Relaxed structures: Y4CS3

In Y4CS3, one S atom in 12 (site 1 of 2) was replaced by N or Cl. All runs used one cell of 32 atoms, in which the atoms and the lattice relaxed.

Y4CS3 (I4/mmm), relaxed in r2SCAN+rVV10:
{"group": "I4/mmm", "cell": {"a": 5.426, "c": 10.865}, "sites": [["C", "2a", 0, 0, 0], ["S", "2b", 0, 0, 0.5], ["S", "4d", 0, 0.5, 0.25], ["Y", "4c", 0, 0.5, 0], ["Y", "4e", 0, 0, 0.2241]]}

Y4CS3 (I4/mmm), relaxed in HSE06:
{"group": "I4/mmm", "cell": {"a": 5.421, "c": 10.866}, "sites": [["C", "2a", 0, 0, 0], ["S", "2b", 0, 0, 0.5], ["S", "4d", 0, 0.5, 0.25], ["Y", "4c", 0, 0.5, 0], ["Y", "4e", 0, 0, 0.2234]]}

Y4CS3 (I4/mmm), relaxed in HISS:
{"group": "I4/mmm", "cell": {"a": 5.419, "c": 10.859}, "sites": [["C", "2a", 0, 0, 0], ["S", "2b", 0, 0, 0.5], ["S", "4d", 0, 0.5, 0.25], ["Y", "4c", 0, 0.5, 0], ["Y", "4e", 0, 0, 0.2229]]}

N substituting for S (site 1 of 2) in Y4CS3 (I4/mmm), 1 in 12, relaxed in r2SCAN:
{"group": "I4/mmm", "cell": {"a": 7.636, "c": 21.696}, "sites": [["C", "4c", 0, 0.5, 0], ["C", "4e", 0, 0, 0.2505], ["N", "2b", 0, 0, 0.5], ["S", "2a", 0, 0, 0], ["S", "4d", 0, 0.5, 0.25], ["S", "16m", 0.2499, 0.2499, 0.1247], ["Y", "4e", 0, 0, 0.1371], ["Y", "4e", 0, 0, 0.3678], ["Y", "8f", 0.25, 0.25, 0.25], ["Y", "8g", 0, 0.5, 0.1115], ["Y", "8h", 0.2304, 0.2304, 0.5]]}

N substituting for S (site 1 of 2) in Y4CS3 (I4/mmm), 1 in 12, relaxed in PBEsol:
{"group": "I4/mmm", "cell": {"a": 7.546, "c": 21.417}, "sites": [["C", "4c", 0, 0.5, 0], ["C", "4e", 0, 0, 0.2506], ["N", "2b", 0, 0, 0.5], ["S", "2a", 0, 0, 0], ["S", "4d", 0, 0.5, 0.25], ["S", "16m", 0.2498, 0.2498, 0.1247], ["Y", "4e", 0, 0, 0.136], ["Y", "4e", 0, 0, 0.3696], ["Y", "8f", 0.25, 0.25, 0.25], ["Y", "8g", 0, 0.5, 0.1128], ["Y", "8h", 0.2316, 0.2316, 0.5]]}

N substituting for S (site 1 of 2) in Y4CS3 (I4/mmm), 1 in 12, relaxed in r2SCAN+rVV10:
{"group": "I4/mmm", "cell": {"a": 7.613, "c": 21.618}, "sites": [["C", "4c", 0, 0.5, 0], ["C", "4e", 0, 0, 0.2505], ["N", "2b", 0, 0, 0.5], ["S", "2a", 0, 0, 0], ["S", "4d", 0, 0.5, 0.25], ["S", "16m", 0.2499, 0.2499, 0.1247], ["Y", "4e", 0, 0, 0.1367], ["Y", "4e", 0, 0, 0.3684], ["Y", "8f", 0.25, 0.25, 0.25], ["Y", "8g", 0, 0.5, 0.1119], ["Y", "8h", 0.2308, 0.2308, 0.5]]}

N substituting for S (site 1 of 2) in Y4CS3 (I4/mmm), 1 in 12, relaxed in HSE06:
{"group": "I4/mmm", "cell": {"a": 7.608, "c": 21.62}, "sites": [["C", "4c", 0, 0.5, 0], ["C", "4e", 0, 0, 0.2505], ["N", "2b", 0, 0, 0.5], ["S", "2a", 0, 0, 0], ["S", "4d", 0, 0.5, 0.25], ["S", "16m", 0.2499, 0.2499, 0.1248], ["Y", "4e", 0, 0, 0.1372], ["Y", "4e", 0, 0, 0.3679], ["Y", "8f", 0.25, 0.25, 0.25], ["Y", "8g", 0, 0.5, 0.1115], ["Y", "8h", 0.2302, 0.2302, 0.5]]}

N substituting for S (site 1 of 2) in Y4CS3 (I4/mmm), 1 in 12, relaxed in HISS:
{"group": "I4/mmm", "cell": {"a": 7.603, "c": 21.611}, "sites": [["C", "4c", 0, 0.5, 0], ["C", "4e", 0, 0, 0.2505], ["N", "2b", 0, 0, 0.5], ["S", "2a", 0, 0, 0], ["S", "4d", 0, 0.5, 0.25], ["S", "16m", 0.2499, 0.2499, 0.1248], ["Y", "4e", 0, 0, 0.1374], ["Y", "4e", 0, 0, 0.3675], ["Y", "8f", 0.25, 0.25, 0.25], ["Y", "8g", 0, 0.5, 0.1113], ["Y", "8h", 0.2299, 0.2299, 0.5]]}

Cl substituting for S (site 1 of 2) in Y4CS3 (I4/mmm), 1 in 12, relaxed in r2SCAN:
{"group": "I4/mmm", "cell": {"a": 7.696, "c": 21.853}, "sites": [["C", "4c", 0, 0.5, 0], ["C", "4e", 0, 0, 0.249], ["Cl", "2b", 0, 0, 0.5], ["S", "2a", 0, 0, 0], ["S", "4d", 0, 0.5, 0.25], ["S", "16m", 0.2483, 0.2483, 0.3752], ["Y", "4e", 0, 0, 0.1365], ["Y", "4e", 0, 0, 0.3564], ["Y", "8f", 0.25, 0.25, 0.25], ["Y", "8g", 0, 0.5, 0.1113], ["Y", "8h", 0.2433, 0.2433, 0]]}

Cl substituting for S (site 1 of 2) in Y4CS3 (I4/mmm), 1 in 12, relaxed in PBEsol:
{"group": "I4/mmm", "cell": {"a": 7.602, "c": 21.574}, "sites": [["C", "4c", 0, 0.5, 0], ["C", "4e", 0, 0, 0.249], ["Cl", "2b", 0, 0, 0.5], ["S", "2a", 0, 0, 0], ["S", "4d", 0, 0.5, 0.25], ["S", "16m", 0.2485, 0.2485, 0.3752], ["Y", "4e", 0, 0, 0.1354], ["Y", "4e", 0, 0, 0.3577], ["Y", "8f", 0.25, 0.25, 0.25], ["Y", "8g", 0, 0.5, 0.1126], ["Y", "8h", 0.2441, 0.2441, 0]]}

Cl substituting for S (site 1 of 2) in Y4CS3 (I4/mmm), 1 in 12, relaxed in r2SCAN+rVV10:
{"group": "I4/mmm", "cell": {"a": 7.672, "c": 21.77}, "sites": [["C", "4c", 0, 0.5, 0], ["C", "4e", 0, 0, 0.249], ["Cl", "2b", 0, 0, 0.5], ["S", "2a", 0, 0, 0], ["S", "4d", 0, 0.5, 0.25], ["S", "16m", 0.2484, 0.2484, 0.3752], ["Y", "4e", 0, 0, 0.1361], ["Y", "4e", 0, 0, 0.357], ["Y", "8f", 0.25, 0.25, 0.25], ["Y", "8g", 0, 0.5, 0.1117], ["Y", "8h", 0.2437, 0.2437, 0]]}

Cl substituting for S (site 1 of 2) in Y4CS3 (I4/mmm), 1 in 12, relaxed in HSE06:
{"group": "I4/mmm", "cell": {"a": 7.666, "c": 21.782}, "sites": [["C", "4c", 0, 0.5, 0], ["C", "4e", 0, 0, 0.2489], ["Cl", "2b", 0, 0, 0.5], ["S", "2a", 0, 0, 0], ["S", "4d", 0, 0.5, 0.25], ["S", "16m", 0.2483, 0.2483, 0.3752], ["Y", "4e", 0, 0, 0.1363], ["Y", "4e", 0, 0, 0.3563], ["Y", "8f", 0.25, 0.25, 0.25], ["Y", "8g", 0, 0.5, 0.1113], ["Y", "8h", 0.2432, 0.2432, 0]]}

Cl substituting for S (site 1 of 2) in Y4CS3 (I4/mmm), 1 in 12, relaxed in HISS:
{"group": "I4/mmm", "cell": {"a": 7.662, "c": 21.766}, "sites": [["C", "4c", 0, 0.5, 0], ["C", "4e", 0, 0, 0.2489], ["Cl", "2b", 0, 0, 0.5], ["S", "2a", 0, 0, 0], ["S", "4d", 0, 0.5, 0.25], ["S", "16m", 0.2483, 0.2483, 0.3752], ["Y", "4e", 0, 0, 0.1366], ["Y", "4e", 0, 0, 0.3562], ["Y", "8f", 0.25, 0.25, 0.25], ["Y", "8g", 0, 0.5, 0.1111], ["Y", "8h", 0.2433, 0.2433, 0]]}
